Relaxed structures: Cmcm ZrSi(010) on Im-3m W(110)

3 cells of ZrSi(010) on 6 of W(110), with [101] along [1-1-1]; the film is strained by +3.0% and −2.9% in the plane and +0.2% along its normal. The learned potential PET-MAD placed the film on the substrate, for up to three pairs of terminations. DFT then relaxed up to 6 Å on each side of the interface, with the rest of the substrate held and the rest of the film rigid, and the same atoms of each slab alone.

The interface (18 Si, 36 W and 18 Zr atoms), relaxed in r2SCAN+rVV10:
72
Lattice="5.4713 0 0 -2.7356 7.7376 0 0 0 40.32" pbc="T T F"
W 0.913 1.292 7.019
W 3.648 1.292 7.019
W 0.001 3.872 7.019
W 2.737 3.872 7.019
W -0.911 6.451 7.019
W 1.825 6.451 7.019
W 0.001 0.001 9.169
W 2.737 0.001 9.169
W -0.911 2.58 9.169
W 1.825 2.58 9.169
W -1.823 5.16 9.169
W 0.913 5.16 9.169
W 0.912 1.29 11.398
W 3.648 1.29 11.398
W 0 3.869 11.398
W 2.736 3.869 11.398
W -0.912 6.448 11.398
W 1.824 6.448 11.398
W 1.822 2.584 13.634
W 4.558 2.58 13.63
W -1.823 5.158 13.631
W 0.912 5.159 13.628
W -2.733 7.737 13.63
W 0.002 7.733 13.634
W 0.921 1.294 15.851
W 3.64 1.284 15.851
W -0.021 3.875 15.866
W 2.718 3.883 15.867
W -0.894 6.434 15.869
W 1.845 6.442 15.867
W 0.089 0.013 18.046
W 4.474 2.568 18.039
W 1.715 2.587 18.095
W 0.911 5.157 18.111
W 0.114 7.73 18.099
W 3.646 5.159 18.162
Si -0.287 3.882 20.039
Si 2.096 6.432 20.039
Si 2.255 1.284 20.175
Zr 4.994 1.287 20.749
Zr 2.422 3.87 20.733
Zr -0.615 6.442 20.734
Zr -0.441 3.866 22.833
Zr 2.242 6.447 22.833
Zr 2.266 1.288 22.863
Si 5.002 1.288 23.529
Si 2.282 3.872 23.523
Si -0.481 6.441 23.523
Si 0.9 2.577 25.065
Si 3.636 5.157 25.065
Si 0.9 7.736 25.065
Zr 3.636 2.577 25.749
Zr 0.9 5.157 25.749
Zr -1.835 7.736 25.749
Zr 0.898 2.578 27.821
Zr 3.634 5.157 27.821
Zr 0.898 7.736 27.821
Si 3.636 2.578 28.505
Si 0.9 5.157 28.505
Si -1.836 7.736 28.505
Si 2.267 1.287 30.053
Si -0.469 3.866 30.053
Si 2.267 6.446 30.053
Zr 5.002 1.285 30.67
Zr 2.266 3.864 30.67
Zr -0.47 6.443 30.67
Zr 2.262 1.281 32.845
Zr -0.474 3.86 32.845
Zr 2.262 6.44 32.845
Si 4.996 1.281 33.374
Si 2.26 3.86 33.374
Si -0.475 6.439 33.374

The strained slab of Cmcm ZrSi(010) alone (18 Si and 18 Zr atoms), relaxed in r2SCAN+rVV10:
36
Lattice="5.4713 0 0 -2.7356 7.7376 0 0 0 26.88" pbc="T T F"
Si 2.271 1.289 6.792
Si -0.464 3.868 6.792
Si 2.271 6.447 6.792
Zr 5.007 1.289 7.346
Zr 2.272 3.868 7.346
Zr -0.464 6.447 7.346
Zr 2.272 1.289 9.531
Zr -0.464 3.868 9.531
Zr 2.272 6.448 9.531
Si 5.008 1.289 10.14
Si 2.272 3.868 10.14
Si -0.464 6.448 10.14
Si 3.64 0 11.718
Si 0.904 2.579 11.718
Si 3.64 5.158 11.718
Zr 0.905 0 12.402
Zr 3.64 2.579 12.402
Zr 0.905 5.158 12.402
Zr 3.638 0 14.474
Zr 0.903 2.579 14.474
Zr 3.638 5.159 14.474
Si 0.904 0 15.158
Si 3.64 2.579 15.158
Si 0.904 5.158 15.158
Si 2.271 1.289 16.706
Si -0.464 3.868 16.706
Si 2.271 6.447 16.706
Zr 5.006 1.286 17.323
Zr 2.27 3.866 17.323
Zr -0.465 6.445 17.323
Zr 2.266 1.283 19.498
Zr -0.469 3.862 19.498
Zr 2.266 6.441 19.498
Si 5 1.282 20.027
Si 2.265 3.862 20.027
Si -0.471 6.441 20.027
